Relaxed point defects in Nd2Ag2SnIn (P3m1)

Each is one defect in a periodic cell, named by the atoms that it adds and removes. Nearby atoms may have rearranged, and its site needn't be the most stable one. Unless it was free, the lattice is the bulk crystal's, which may come from another functional.

One Sn vacancy (Ag16In8Nd16Sn7), relaxed in r2SCAN+rVV10:
47
Lattice="4.7555 8.2368 0 4.7555 -8.2368 0 0 0 -15.404" pbc="T T T"
Nd 4.756 0 -15.346
Ag 2.387 -1.368 -13.836
Ag 7.124 -1.368 -13.836
Ag 4.756 2.735 -13.836
In 4.756 5.491 -13.804
Ag 4.756 -5.491 -13.466
In 4.756 -2.753 -13.209
In 2.372 1.376 -13.209
In 7.14 1.376 -13.209
Nd 2.568 4.228 -11.602
Nd 6.944 4.228 -11.602
Nd 4.756 8.018 -11.602
Nd 4.756 0 -11.522
Ag 4.756 -2.831 -10.158
Ag 2.304 1.415 -10.158
Ag 7.207 1.415 -10.158
Sn 2.395 -1.363 -9.363
Sn 7.116 -1.363 -9.363
Sn 4.756 2.725 -9.363
Ag 4.756 5.491 -9.341
Nd 4.756 -8.004 -7.734
Nd 2.579 -4.235 -7.734
Nd 6.932 -4.235 -7.734
Nd 4.756 0 -7.674
Ag 2.376 -1.374 -6.213
Ag 7.135 -1.374 -6.213
Ag 4.756 2.748 -6.213
In 4.756 5.491 -6.143
Ag 4.756 -5.491 -5.586
In 4.756 -2.73 -5.552
In 2.391 1.365 -5.552
In 7.12 1.365 -5.552
Nd 4.756 0 -3.877
Nd 2.58 4.235 -3.911
Nd 6.931 4.235 -3.911
Nd 4.756 8.004 -3.911
Ag 4.756 -2.754 -2.497
Ag 2.371 1.377 -2.497
Ag 7.14 1.377 -2.497
Sn 4.756 -5.491 -2.073
Sn 2.409 -1.355 -1.692
Sn 7.102 -1.355 -1.692
Sn 4.756 2.709 -1.692
Ag 4.756 5.491 -1.67
Nd 4.756 -8.04 -0.029
Nd 2.549 -4.217 -0.029
Nd 6.962 -4.217 -0.029
